Relaxed structures from a DFT study of interstitial H at the coincidence interface of B20 CoSi(001) with Ru(0001)

They can include metastable forms and reference structures, such as a clean host or a free molecule. Learned potentials proposed many of the starting structures, and made any amorphous part.

A periodic cell (Co60HRu60Si60), relaxed in r2SCAN with the first 35 atoms held:
181
Lattice="8.7644 4.3822 0 -4.3822 8.7644 0 -0.4454 -0.5317 22.0139" pbc="T T T"
Ru 6.152 5.039 18.235
Ru -1.704 7.624 18.247
Ru 2.967 8.652 18.239
Ru 4.85 10.353 18.237
Ru 2.068 1.656 18.336
Ru 1.381 4.234 18.259
Ru 0.808 6.862 18.334
Ru 5.459 7.745 18.303
Ru 2.334 11.246 18.254
Ru 4.05 3.344 18.369
Ru -1.215 5.095 18.37
Ru 0.221 9.456 18.442
Ru -0.606 2.473 18.492
Ru -0.081 -0.174 18.567
Ru 3.491 5.972 18.563
Si 1.518 5.778 20.31
Si -2.846 5.906 20.283
Si 5.727 5.969 20.322
Co 2.265 7.986 20.345
Si 1.44 10.272 20.301
Co 2.367 3.61 20.377
Co -2.054 3.701 20.404
Co 6.685 3.731 20.366
Co -2.191 8.228 20.38
Si 1.256 1.531 20.461
Si 0.102 3.701 20.8
Si 4.454 8.05 20.829
Si 0.047 8.065 20.764
Si 4.497 3.641 21.019
Co -0.761 5.935 21.112
Si -4.341 8.024 21.062
Co 3.595 10.253 21.07
Co -0.853 1.538 21.203
Co 3.602 5.895 21.247
Co -0.76 10.262 21.161
Co 1.809 5.438 0.418
Co -2.584 5.495 0.4
Co 1.813 9.833 0.395
Co 1.788 1.107 0.497
Si 2.7 3.308 0.51
Co 6.185 5.486 0.451
Si -1.688 7.724 0.459
Si 2.67 7.69 0.491
Si 7.052 7.736 0.502
Si 2.696 12.082 0.469
Si -0.33 5.516 1.235
Si 4.053 9.889 1.234
Si -0.352 1.146 1.294
Co 4.946 3.259 1.344
Si 4.06 5.51 1.309
Co 0.546 7.647 1.341
Co -3.845 7.65 1.332
Si -0.316 9.879 1.259
Co 0.55 3.281 1.371
Co 4.936 7.664 1.37
Co -1.653 4.217 2.619
Co 2.734 4.2 2.63
Co 7.112 4.194 2.614
Si -2.523 6.345 2.649
Co -1.648 8.579 2.615
Co 2.729 8.585 2.606
Si 1.859 1.963 2.687
Si 1.853 6.334 2.664
Si 6.238 6.344 2.681
Si 1.863 10.713 2.656
Co -0.391 2.013 3.542
Co 4.003 2.008 3.531
Si 4.877 4.144 3.487
Si 0.484 4.155 3.487
Co -0.388 6.389 3.526
Co 3.993 6.388 3.541
Si -3.892 8.533 3.472
Si 0.491 8.531 3.472
Si 4.864 8.539 3.484
Co 3.996 10.776 3.522
Co 1.802 1.09 4.806
Co -2.583 5.477 4.803
Co 1.807 5.471 4.813
Co 6.185 5.472 4.812
Si -1.703 7.714 4.848
Co 1.809 9.857 4.802
Si -1.711 3.33 4.862
Si 2.683 3.329 4.87
Si 2.68 7.713 4.851
Si 2.679 12.098 4.862
Si -0.335 1.146 5.678
Co 0.54 3.28 5.728
Co 4.918 3.285 5.734
Si -0.34 5.525 5.665
Si 4.05 5.514 5.681
Co -3.848 7.675 5.715
Co 0.547 7.658 5.708
Co 4.919 7.654 5.729
Si -0.325 9.907 5.666
Si 4.046 9.916 5.669
Co -1.656 4.203 6.986
Co 2.753 4.196 7.013
Co 7.121 4.221 6.994
Si -2.536 6.372 7.047
Co -1.639 8.603 6.965
Co 2.743 8.594 6.979
Si 1.866 1.962 7.074
Si 1.863 6.347 7.075
Si 6.238 6.326 7.1
Si 1.865 10.751 7.056
Si 0.496 4.181 7.833
Si 0.495 8.524 7.832
Si 4.853 8.54 7.846
Co -0.37 2.008 7.921
Co 3.987 1.982 7.92
Si 4.893 4.129 7.912
Co -0.411 6.408 7.867
Co 4.013 6.372 7.903
Si -3.888 8.556 7.853
Co 3.97 10.809 7.905
Co -2.607 5.463 9.118
Co 1.86 9.826 9.133
Co 1.912 1.028 9.224
Co 1.84 5.442 9.181
Si -1.714 3.294 9.291
Co 6.234 5.4 9.302
Si 2.758 7.721 9.332
Si 2.663 3.28 9.436
Si -1.62 7.663 9.558
Si 2.703 12.04 9.664
Si -0.513 5.451 9.93
Co 0.631 7.548 9.936
Co -3.784 7.654 9.929
Si -0.183 1.118 10.043
Co 4.852 3.151 10.017
Co 0.465 3.389 9.992
Si 4.045 5.525 10.028
Co 4.945 7.666 10.013
Si -0.222 9.696 10.033
Si 4.025 9.897 10.062
Ru 3.003 4.356 11.746
Ru -1.704 3.586 11.824
Ru -2.29 6.25 11.84
Ru 2.429 7.145 11.843
Ru 1.842 9.73 11.893
Ru 0.392 5.327 12.009
Ru -2.878 8.842 11.982
Ru 3.83 11.501 12.037
Ru 3.497 1.856 12.065
Ru 0.95 2.624 12.137
Ru 5.66 3.637 12.143
Ru 7.572 5.346 12.102
Ru 5.109 6.214 12.09
Ru -0.266 8.005 12.08
Ru 4.467 8.829 12.13
H 2.081 5.598 12.842
Ru -0.015 -0.169 14.128
Ru -0.631 2.464 14.11
Ru 4.048 3.343 14.128
Ru -1.216 5.057 14.052
Ru 3.493 5.949 14.135
Ru 0.846 6.847 14.114
Ru -1.813 7.683 14.095
Ru 2.862 8.558 14.067
Ru 0.26 9.481 14.083
Ru 4.944 10.366 14.108
Ru 2.304 11.182 14.12
Ru 2.038 1.541 14.22
Ru 1.465 4.16 14.163
Ru 5.572 7.687 14.173
Ru 6.104 5.088 14.26
Ru 3.612 1.851 16.247
Ru 5.597 3.566 16.223
Ru 0.323 5.375 16.202
Ru -2.256 6.201 16.197
Ru -0.22 8.002 16.178
Ru 4.446 8.865 16.163
Ru 1.805 9.709 16.21
Ru 3.855 11.539 16.193
Ru 0.908 2.719 16.268
Ru -1.673 3.602 16.267
Ru 3.006 4.501 16.275
Ru 7.738 5.376 16.277
Ru 4.983 6.25 16.266
Ru 2.407 7.099 16.263
Ru -2.85 8.823 16.274

A periodic cell (Co60HRu60Si60), relaxed in r2SCAN with the first 35 atoms held:
181
Lattice="8.7644 4.3822 0 -4.3822 8.7644 0 -0.4454 -0.5317 22.0139" pbc="T T T"
Ru 6.152 5.039 18.235
Ru -1.704 7.624 18.247
Ru 2.967 8.652 18.239
Ru 4.85 10.353 18.237
Ru 2.068 1.656 18.336
Ru 1.381 4.234 18.259
Ru 0.808 6.862 18.334
Ru 5.459 7.745 18.303
Ru 2.334 11.246 18.254
Ru 4.05 3.344 18.369
Ru -1.215 5.095 18.37
Ru 0.221 9.456 18.442
Ru -0.606 2.473 18.492
Ru -0.081 -0.174 18.567
Ru 3.491 5.972 18.563
Si 1.518 5.778 20.31
Si -2.846 5.906 20.283
Si 5.727 5.969 20.322
Co 2.265 7.986 20.345
Si 1.44 10.272 20.301
Co 2.367 3.61 20.377
Co -2.054 3.701 20.404
Co 6.685 3.731 20.366
Co -2.191 8.228 20.38
Si 1.256 1.531 20.461
Si 0.102 3.701 20.8
Si 4.454 8.05 20.829
Si 0.047 8.065 20.764
Si 4.497 3.641 21.019
Co -0.761 5.935 21.112
Si -4.341 8.024 21.062
Co 3.595 10.253 21.07
Co -0.853 1.538 21.203
Co 3.602 5.895 21.247
Co -0.76 10.262 21.161
Co 1.809 5.436 0.418
Co -2.584 5.494 0.4
Co 1.812 9.831 0.395
Co 1.788 1.105 0.496
Si 2.7 3.307 0.51
Co 6.185 5.484 0.451
Si -1.689 7.722 0.459
Si 2.67 7.688 0.491
Si 7.052 7.734 0.502
Si 2.696 12.08 0.468
Si -0.33 5.513 1.235
Si 4.053 9.886 1.234
Si -0.352 1.143 1.293
Co 4.946 3.256 1.343
Si 4.06 5.507 1.309
Co -3.845 7.647 1.332
Co 0.546 7.644 1.341
Si -0.317 9.876 1.258
Co 0.551 3.278 1.371
Co 4.936 7.662 1.37
Co -1.653 4.214 2.619
Co 2.734 4.196 2.629
Co 7.112 4.189 2.613
Si -2.523 6.341 2.65
Co -1.647 8.574 2.615
Co 2.729 8.581 2.606
Si 1.86 1.959 2.687
Si 1.853 6.33 2.664
Si 6.238 6.34 2.68
Si 1.863 10.709 2.656
Co -0.391 2.007 3.54
Co 4.004 2.002 3.531
Si 4.876 4.138 3.485
Si 0.484 4.15 3.486
Co -0.388 6.383 3.526
Co 3.993 6.383 3.54
Si -3.892 8.527 3.472
Si 0.491 8.525 3.473
Si 4.864 8.534 3.483
Co 3.997 10.77 3.521
Co 1.804 1.083 4.804
Co -2.583 5.471 4.803
Co 1.806 5.465 4.812
Co 6.185 5.465 4.808
Si -1.702 7.707 4.849
Co 1.808 9.85 4.801
Si -1.71 3.325 4.859
Si 2.683 3.322 4.868
Si 2.678 7.705 4.852
Si 2.679 12.09 4.859
Si -0.333 1.136 5.671
Co 0.542 3.274 5.725
Co 4.918 3.275 5.731
Si -0.34 5.518 5.667
Si 4.048 5.506 5.678
Co 0.545 7.648 5.712
Co 4.919 7.647 5.726
Co -3.846 7.664 5.715
Si -0.325 9.898 5.667
Si 4.046 9.908 5.669
Co -1.658 4.196 6.985
Co 2.751 4.189 7.01
Co 7.123 4.21 6.987
Co -1.636 8.594 6.967
Co 2.741 8.585 6.979
Si 1.87 1.953 7.073
Si 1.86 6.338 7.08
Si 6.235 6.314 7.088
Si -2.534 6.364 7.055
Si 1.864 10.741 7.057
Si 0.498 4.173 7.83
Si -3.885 8.546 7.849
Si 0.493 8.51 7.841
Si 4.852 8.532 7.843
Co -0.367 1.994 7.9
Co 3.988 1.974 7.924
Si 4.89 4.117 7.904
Co -0.41 6.394 7.882
Co 4.007 6.362 7.898
Co 3.97 10.799 7.906
Co -2.604 5.45 9.128
Co 1.859 9.813 9.135
Co 1.92 1.012 9.223
Co 1.842 5.427 9.196
Si -1.715 3.273 9.253
Co 6.232 5.386 9.279
Si 2.761 7.707 9.348
Si 2.666 3.263 9.459
Si -1.616 7.648 9.588
Si 2.703 12.033 9.666
Si -0.508 5.43 9.95
Co -3.788 7.65 9.929
Si -0.183 1.116 10.018
Co 4.849 3.152 10.02
Co 0.474 3.361 9.972
Si 4.045 5.493 10.012
Co 0.638 7.532 9.953
Co 4.944 7.646 9.995
Si -0.216 9.688 10.041
Si 4.021 9.888 10.054
Ru -1.696 3.661 11.69
Ru 2.988 4.417 11.806
Ru -2.303 6.267 11.861
Ru 2.402 7.113 11.921
Ru 1.839 9.725 11.891
Ru 0.46 5.344 12.019
Ru -2.887 8.854 11.984
Ru 3.837 11.495 12.045
Ru 3.495 1.871 12.059
Ru 0.975 2.654 12.131
Ru 5.668 3.635 12.138
Ru 7.608 5.307 12.075
Ru 5.047 6.215 12.078
Ru -0.265 8.009 12.091
Ru 4.456 8.835 12.112
H 6.675 6.734 12.878
Ru -0.01 -0.17 14.132
Ru -0.594 2.467 14.133
Ru 4.05 3.353 14.122
Ru 1.466 4.183 14.143
Ru -1.203 5.071 14.056
Ru 3.446 5.947 14.108
Ru 0.861 6.838 14.106
Ru -1.819 7.692 14.096
Ru 2.868 8.557 14.067
Ru 0.257 9.488 14.088
Ru 4.946 10.359 14.108
Ru 2.303 11.184 14.122
Ru 2.034 1.55 14.217
Ru 5.551 7.713 14.19
Ru 6.105 5.084 14.26
Ru 3.611 1.857 16.243
Ru 5.597 3.571 16.218
Ru 0.326 5.378 16.2
Ru -2.256 6.205 16.198
Ru -0.223 8.004 16.18
Ru 4.444 8.871 16.171
Ru 1.804 9.71 16.208
Ru 3.858 11.539 16.193
Ru 0.91 2.727 16.273
Ru -1.669 3.607 16.265
Ru 3.003 4.505 16.269
Ru 7.739 5.377 16.282
Ru 4.976 6.247 16.264
Ru 2.407 7.1 16.261
Ru -2.849 8.826 16.274

A periodic cell (Co60HRu60Si60), relaxed in r2SCAN with the first 35 atoms held:
181
Lattice="8.7644 4.3822 0 -4.3822 8.7644 0 -0.4454 -0.5317 22.0139" pbc="T T T"
Ru 6.152 5.039 18.235
Ru -1.704 7.624 18.247
Ru 2.967 8.652 18.239
Ru 4.85 10.353 18.237
Ru 2.068 1.656 18.336
Ru 1.381 4.234 18.259
Ru 0.808 6.862 18.334
Ru 5.459 7.745 18.303
Ru 2.334 11.246 18.254
Ru 4.05 3.344 18.369
Ru -1.215 5.095 18.37
Ru 0.221 9.456 18.442
Ru -0.606 2.473 18.492
Ru -0.081 -0.174 18.567
Ru 3.491 5.972 18.563
Si 1.518 5.778 20.31
Si -2.846 5.906 20.283
Si 5.727 5.969 20.322
Co 2.265 7.986 20.345
Si 1.44 10.272 20.301
Co 2.367 3.61 20.377
Co -2.054 3.701 20.404
Co 6.685 3.731 20.366
Co -2.191 8.228 20.38
Si 1.256 1.531 20.461
Si 0.102 3.701 20.8
Si 4.454 8.05 20.829
Si 0.047 8.065 20.764
Si 4.497 3.641 21.019
Co -0.761 5.935 21.112
Si -4.341 8.024 21.062
Co 3.595 10.253 21.07
Co -0.853 1.538 21.203
Co 3.602 5.895 21.247
Co -0.76 10.262 21.161
Co 1.812 5.44 0.419
Co -2.58 5.497 0.4
Co 1.816 9.835 0.395
Co 1.792 1.109 0.497
Si 2.704 3.31 0.511
Co 6.188 5.487 0.451
Si -1.685 7.726 0.459
Si 2.675 7.692 0.492
Si 7.056 7.738 0.503
Si 2.7 12.084 0.469
Si -0.325 5.519 1.236
Si 4.058 9.892 1.235
Si -0.347 1.149 1.294
Co 4.951 3.262 1.345
Si 4.065 5.513 1.31
Co -3.841 7.653 1.333
Co 0.551 7.65 1.342
Si -0.312 9.882 1.259
Co 0.555 3.284 1.372
Co 4.941 7.667 1.371
Co -1.646 4.221 2.62
Co 2.741 4.203 2.631
Co 7.118 4.198 2.615
Si -2.515 6.349 2.649
Co -1.64 8.582 2.616
Co 2.736 8.588 2.607
Si 1.867 1.968 2.687
Si 1.86 6.338 2.665
Si 6.245 6.348 2.681
Si 1.87 10.717 2.657
Co -0.383 2.017 3.542
Co 4.011 2.013 3.531
Si 4.884 4.149 3.488
Si 0.492 4.161 3.488
Co -0.379 6.394 3.525
Co 4.001 6.393 3.541
Si -3.884 8.539 3.473
Si 0.5 8.536 3.473
Si 4.872 8.544 3.484
Co 4.004 10.781 3.521
Co 1.813 1.096 4.806
Co -2.573 5.485 4.802
Co 1.817 5.478 4.814
Co 6.195 5.478 4.813
Si -1.691 7.722 4.848
Co 1.819 9.863 4.802
Si -1.701 3.337 4.859
Si 2.693 3.335 4.871
Si 2.69 7.719 4.854
Si 2.689 12.104 4.863
Si -0.323 1.152 5.679
Co 0.551 3.287 5.73
Co 4.929 3.292 5.735
Si -0.326 5.536 5.666
Si 4.059 5.521 5.683
Co -3.837 7.682 5.715
Co 0.557 7.665 5.712
Co 4.93 7.661 5.73
Si -0.314 9.915 5.667
Si 4.058 9.924 5.669
Co -1.644 4.219 6.977
Co 2.763 4.205 7.015
Co 7.133 4.227 6.994
Si -2.519 6.386 7.046
Co -1.623 8.611 6.966
Co 2.756 8.601 6.98
Si 1.881 1.969 7.076
Si 6.248 6.333 7.097
Si 1.875 6.358 7.082
Si 1.877 10.757 7.057
Si 0.511 4.193 7.833
Si 0.51 8.532 7.838
Si 4.865 8.552 7.845
Co -0.357 2.011 7.921
Co 4.003 1.992 7.923
Si 4.904 4.138 7.909
Co -0.394 6.419 7.88
Co 4.023 6.382 7.908
Si -3.87 8.563 7.852
Co 3.983 10.816 7.906
Co -2.585 5.481 9.116
Co 1.881 9.83 9.136
Co 1.945 1.032 9.226
Si -1.684 3.352 9.229
Co 1.849 5.45 9.195
Co 6.247 5.41 9.297
Si 2.783 7.729 9.361
Si 2.674 3.285 9.45
Si -1.599 7.67 9.589
Si 2.717 12.045 9.656
Co 0.657 7.563 9.95
Co -3.77 7.662 9.929
Si -0.138 1.119 10.037
Co 4.861 3.171 10.02
Co 0.476 3.395 9.988
Si -0.494 5.468 9.961
Si 4.039 5.512 10.021
Co 4.979 7.673 10.002
Si -0.195 9.707 10.039
Si 4.05 9.906 10.063
H 6.534 6.392 11.065
Ru -1.696 3.625 11.803
Ru 2.975 4.403 11.796
Ru -2.299 6.255 11.841
Ru 2.403 7.102 11.921
Ru 1.833 9.713 11.888
Ru 0.453 5.331 12.033
Ru -2.888 8.847 11.993
Ru 3.828 11.489 12.041
Ru 3.49 1.865 12.056
Ru 0.957 2.64 12.141
Ru 7.606 5.311 12.09
Ru 5.035 6.209 12.108
Ru -0.272 7.996 12.089
Ru 4.456 8.823 12.126
Ru 5.664 3.619 12.151
Ru -0.013 -0.174 14.138
Ru -0.635 2.46 14.11
Ru 4.04 3.346 14.124
Ru -1.21 5.056 14.056
Ru 3.436 5.939 14.122
Ru 0.855 6.833 14.108
Ru -1.822 7.684 14.098
Ru 2.86 8.55 14.071
Ru 0.252 9.482 14.084
Ru 4.941 10.358 14.11
Ru 2.305 11.173 14.127
Ru 2.033 1.543 14.22
Ru 1.466 4.174 14.155
Ru 5.57 7.69 14.172
Ru 6.107 5.083 14.25
Ru 3.61 1.852 16.245
Ru 5.595 3.568 16.219
Ru 0.323 5.374 16.2
Ru -2.257 6.199 16.198
Ru -0.225 8.001 16.18
Ru 4.445 8.862 16.165
Ru 1.8 9.706 16.21
Ru 3.854 11.536 16.196
Ru 0.905 2.72 16.27
Ru -1.673 3.6 16.265
Ru 3.003 4.499 16.273
Ru 7.736 5.375 16.278
Ru 4.978 6.246 16.258
Ru 2.405 7.098 16.262
Ru -2.852 8.824 16.278

A periodic cell (Co60HRu60Si60), relaxed in r2SCAN with the first 35 atoms held:
181
Lattice="8.7644 4.3822 0 -4.3822 8.7644 0 -0.4454 -0.5317 22.0139" pbc="T T T"
Ru 6.152 5.039 18.235
Ru -1.704 7.624 18.247
Ru 2.967 8.652 18.239
Ru 4.85 10.353 18.237
Ru 2.068 1.656 18.336
Ru 1.381 4.234 18.259
Ru 0.808 6.862 18.334
Ru 5.459 7.745 18.303
Ru 2.334 11.246 18.254
Ru 4.05 3.344 18.369
Ru -1.215 5.095 18.37
Ru 0.221 9.456 18.442
Ru -0.606 2.473 18.492
Ru -0.081 -0.174 18.567
Ru 3.491 5.972 18.563
Si 1.518 5.778 20.31
Si -2.846 5.906 20.283
Si 5.727 5.969 20.322
Co 2.265 7.986 20.345
Si 1.44 10.272 20.301
Co 2.367 3.61 20.377
Co -2.054 3.701 20.404
Co 6.685 3.731 20.366
Co -2.191 8.228 20.38
Si 1.256 1.531 20.461
Si 0.102 3.701 20.8
Si 4.454 8.05 20.829
Si 0.047 8.065 20.764
Si 4.497 3.641 21.019
Co -0.761 5.935 21.112
Si -4.341 8.024 21.062
Co 3.595 10.253 21.07
Co -0.853 1.538 21.203
Co 3.602 5.895 21.247
Co -0.76 10.262 21.161
Co 1.811 5.439 0.419
Co -2.581 5.496 0.4
Co 1.816 9.834 0.395
Co 1.791 1.108 0.497
Si 2.703 3.309 0.51
Co 6.188 5.487 0.451
Si -1.686 7.725 0.459
Si 2.673 7.691 0.492
Si 7.055 7.737 0.502
Si 2.699 12.083 0.469
Si -0.326 5.517 1.236
Si 4.056 9.89 1.235
Si -0.348 1.148 1.294
Co 4.949 3.261 1.345
Si 4.064 5.511 1.31
Co 0.55 7.648 1.342
Co -3.842 7.651 1.333
Si -0.313 9.88 1.259
Co 0.554 3.282 1.372
Co 4.94 7.666 1.371
Co -1.648 4.219 2.62
Co 2.739 4.201 2.63
Co 7.117 4.195 2.615
Si -2.517 6.346 2.649
Co -1.642 8.58 2.615
Co 2.735 8.586 2.607
Si 1.865 1.965 2.687
Si 1.859 6.336 2.665
Si 6.244 6.346 2.681
Si 1.869 10.715 2.656
Co -0.385 2.014 3.542
Co 4.009 2.01 3.531
Si 4.883 4.146 3.487
Si 0.491 4.158 3.487
Co -0.381 6.39 3.526
Co 4 6.39 3.541
Si -3.886 8.536 3.472
Si 0.497 8.533 3.472
Si 4.87 8.541 3.484
Co 4.002 10.778 3.522
Co 1.811 1.092 4.806
Co -2.575 5.479 4.803
Co 1.815 5.474 4.814
Co 6.194 5.474 4.813
Si -1.694 7.717 4.848
Co 1.816 9.859 4.802
Si -1.702 3.333 4.862
Si 2.691 3.332 4.87
Si 2.688 7.715 4.853
Si 2.686 12.101 4.862
Si -0.326 1.147 5.677
Co 0.55 3.283 5.727
Co 4.925 3.289 5.733
Si -0.329 5.528 5.666
Si 4.057 5.518 5.683
Co -3.84 7.677 5.714
Co 0.555 7.66 5.71
Co 4.929 7.657 5.732
Si -0.318 9.91 5.667
Si 4.055 9.918 5.668
Co -1.645 4.208 6.987
Co 2.762 4.201 7.014
Co 7.129 4.222 6.997
Si -2.523 6.377 7.043
Co -1.63 8.605 6.967
Co 2.755 8.595 6.981
Si 1.87 10.752 7.05
Si 1.877 1.965 7.077
Si 6.249 6.329 7.096
Si 1.876 6.352 7.081
Si 0.512 4.186 7.832
Si 0.503 8.526 7.833
Si 4.866 8.545 7.85
Co -0.352 2.005 7.913
Co 3.996 1.988 7.923
Si 4.899 4.133 7.911
Co -0.396 6.414 7.871
Co 4.023 6.377 7.912
Si -3.874 8.557 7.852
Co 3.977 10.809 7.898
Co -2.59 5.478 9.116
Co 1.861 9.827 9.125
Co 1.922 1.03 9.232
Co 1.857 5.442 9.198
Si -1.687 3.296 9.262
Co 6.244 5.412 9.294
Si 2.776 7.719 9.357
Si 2.675 3.276 9.458
Si -1.609 7.667 9.568
Si 2.711 12.06 9.611
Si -0.476 5.466 9.938
Co 0.65 7.56 9.945
Co -3.785 7.651 9.928
Si -0.177 1.121 10.046
Co 4.864 3.162 10.022
Co 0.474 3.391 9.988
Si 4.059 5.51 10.036
Co 4.974 7.661 10.01
Si -0.21 9.701 10.037
Si 3.985 9.91 10.047
H 5.939 9.088 11.107
Ru -1.644 3.537 11.84
Ru 2.979 4.406 11.799
Ru -2.26 6.288 11.829
Ru 2.395 7.107 11.922
Ru 1.84 9.723 11.88
Ru 0.457 5.337 12.024
Ru -2.886 8.847 11.99
Ru 3.828 11.5 12.035
Ru 3.492 1.868 12.055
Ru 0.951 2.643 12.147
Ru 5.667 3.636 12.148
Ru 7.573 5.34 12.105
Ru 5.09 6.206 12.1
Ru -0.261 8.002 12.091
Ru 4.412 8.831 12.127
Ru -1.206 5.054 14.047
Ru -0.017 -0.171 14.13
Ru -0.63 2.456 14.126
Ru 4.044 3.348 14.122
Ru 3.449 5.943 14.102
Ru 0.853 6.832 14.11
Ru -1.819 7.687 14.103
Ru 2.848 8.553 14.083
Ru 0.254 9.487 14.087
Ru 4.938 10.365 14.11
Ru 2.305 11.178 14.125
Ru 2.036 1.544 14.217
Ru 1.467 4.182 14.153
Ru 5.567 7.688 14.171
Ru 6.107 5.086 14.262
Ru 3.61 1.854 16.245
Ru 5.594 3.567 16.222
Ru 0.322 5.374 16.198
Ru -2.255 6.199 16.197
Ru -0.225 8.002 16.18
Ru 4.445 8.863 16.165
Ru 1.8 9.708 16.211
Ru 3.855 11.539 16.195
Ru 0.908 2.722 16.268
Ru -1.673 3.6 16.268
Ru 3.005 4.502 16.27
Ru 7.739 5.374 16.281
Ru 4.977 6.249 16.257
Ru 2.406 7.095 16.261
Ru -2.852 8.824 16.278

A periodic cell (Co60HRu60Si60), relaxed in r2SCAN with the first 35 atoms held:
181
Lattice="8.7644 4.3822 0 -4.3822 8.7644 0 -0.4454 -0.5317 22.0139" pbc="T T T"
Ru 6.152 5.039 18.235
Ru -1.704 7.624 18.247
Ru 2.967 8.652 18.239
Ru 4.85 10.353 18.237
Ru 2.068 1.656 18.336
Ru 1.381 4.234 18.259
Ru 0.808 6.862 18.334
Ru 5.459 7.745 18.303
Ru 2.334 11.246 18.254
Ru 4.05 3.344 18.369
Ru -1.215 5.095 18.37
Ru 0.221 9.456 18.442
Ru -0.606 2.473 18.492
Ru -0.081 -0.174 18.567
Ru 3.491 5.972 18.563
Si 1.518 5.778 20.31
Si -2.846 5.906 20.283
Si 5.727 5.969 20.322
Co 2.265 7.986 20.345
Si 1.44 10.272 20.301
Co 2.367 3.61 20.377
Co -2.054 3.701 20.404
Co 6.685 3.731 20.366
Co -2.191 8.228 20.38
Si 1.256 1.531 20.461
Si 0.102 3.701 20.8
Si 4.454 8.05 20.829
Si 0.047 8.065 20.764
Si 4.497 3.641 21.019
Co -0.761 5.935 21.112
Si -4.341 8.024 21.062
Co 3.595 10.253 21.07
Co -0.853 1.538 21.203
Co 3.602 5.895 21.247
Co -0.76 10.262 21.161
Co 1.807 5.436 0.418
Co -2.586 5.493 0.399
Co 1.81 9.831 0.395
Co 1.786 1.105 0.497
Si 2.698 3.306 0.51
Co 6.184 5.484 0.451
Si -1.691 7.721 0.458
Si 2.667 7.687 0.491
Si 7.05 7.734 0.501
Si 2.694 12.079 0.468
Si -0.333 5.511 1.235
Si 4.05 9.885 1.234
Si -0.355 1.142 1.293
Co 4.944 3.256 1.343
Si 4.057 5.505 1.309
Co -3.848 7.646 1.331
Co 0.543 7.643 1.341
Si -0.319 9.875 1.258
Co 0.548 3.277 1.371
Co 4.934 7.66 1.369
Co -1.657 4.212 2.619
Co 2.729 4.194 2.63
Co 7.107 4.189 2.614
Si -2.527 6.339 2.648
Co -1.652 8.573 2.614
Co 2.725 8.579 2.605
Si 1.855 1.958 2.687
Si 1.848 6.328 2.664
Si 6.234 6.338 2.681
Si 1.859 10.708 2.655
Co -0.396 2.005 3.542
Co 3.999 2.001 3.53
Si 0.479 4.148 3.487
Si 4.872 4.137 3.486
Co -0.392 6.381 3.526
Co 3.989 6.38 3.54
Si -3.897 8.527 3.471
Si 0.485 8.523 3.471
Si 4.859 8.532 3.482
Co 3.991 10.77 3.52
Co 1.796 1.083 4.805
Co -2.587 5.468 4.8
Co 1.798 5.462 4.813
Co 6.182 5.462 4.813
Si -1.708 7.706 4.845
Si 2.671 7.702 4.849
Co 1.802 9.848 4.799
Si -1.716 3.323 4.86
Si 2.676 3.32 4.869
Si 2.674 12.089 4.862
Si -0.341 1.133 5.679
Co 0.533 3.27 5.729
Co 4.911 3.275 5.733
Si -0.347 5.516 5.668
Si 4.04 5.503 5.678
Co 0.537 7.646 5.71
Co 4.912 7.645 5.724
Co -3.852 7.664 5.709
Si -0.333 9.898 5.665
Si 4.041 9.903 5.662
Co -1.664 4.193 6.986
Co 2.739 4.186 7.012
Co 7.108 4.205 7.005
Si -2.537 6.362 7.047
Co -1.643 8.592 6.96
Co 2.732 8.58 6.974
Si 1.851 10.73 7.048
Si 1.861 1.952 7.076
Si 1.849 6.335 7.08
Si 6.23 6.32 7.087
Si 0.486 4.167 7.837
Si -3.884 8.543 7.842
Si 0.48 8.503 7.839
Si 4.845 8.528 7.843
Co -0.379 1.993 7.919
Co 3.978 1.971 7.925
Si 4.869 4.121 7.908
Co -0.421 6.393 7.885
Co 3.999 6.362 7.896
Co 3.971 10.784 7.887
Co -2.615 5.454 9.122
Co 1.846 9.804 9.125
Co 1.917 1.003 9.22
Co 1.823 5.423 9.194
Si -1.724 3.294 9.281
Co 6.219 5.392 9.288
Si 2.749 7.709 9.333
Si 2.662 3.258 9.473
Si 2.697 12.017 9.473
Si -1.631 7.644 9.618
Co -3.816 7.643 9.924
Si -0.169 1.099 10.034
Co 4.863 3.143 10.019
Co 0.456 3.365 9.989
Si -0.528 5.428 9.961
Si 4.006 5.525 10.017
Co 0.632 7.528 9.954
Co 4.931 7.667 10.009
Si -0.224 9.685 10.042
Si 4.002 9.892 10.063
H 6.205 5.277 11.042
Ru -1.697 3.606 11.818
Ru 2.989 4.407 11.796
Ru -2.294 6.261 11.841
Ru 2.42 7.113 11.905
Ru 1.847 9.736 11.893
Ru 0.468 5.347 12.015
Ru -2.882 8.854 11.975
Ru 3.832 11.498 12.048
Ru 3.51 1.875 12.064
Ru 0.965 2.653 12.147
Ru 7.632 5.358 12.117
Ru 5.06 6.241 12.101
Ru -0.262 8.008 12.092
Ru 4.472 8.837 12.13
Ru 5.661 3.606 12.161
Ru -1.201 5.066 14.047
Ru -0.005 -0.168 14.139
Ru -0.624 2.478 14.121
Ru 4.045 3.355 14.131
Ru 1.475 4.188 14.15
Ru 3.447 5.948 14.111
Ru 0.864 6.839 14.106
Ru -1.815 7.691 14.096
Ru 2.866 8.555 14.069
Ru 0.261 9.489 14.092
Ru 4.944 10.371 14.111
Ru 2.314 11.18 14.134
Ru 2.04 1.547 14.217
Ru 5.578 7.699 14.175
Ru 6.112 5.091 14.251
Ru 3.612 1.857 16.246
Ru 5.599 3.572 16.221
Ru 0.327 5.379 16.198
Ru -2.253 6.204 16.196
Ru -0.22 8.003 16.181
Ru 4.449 8.866 16.164
Ru 1.806 9.709 16.212
Ru 3.858 11.542 16.201
Ru 0.911 2.725 16.268
Ru -1.67 3.606 16.265
Ru 3.007 4.506 16.273
Ru 7.739 5.38 16.278
Ru 4.982 6.25 16.256
Ru 2.409 7.1 16.261
Ru -2.847 8.827 16.275
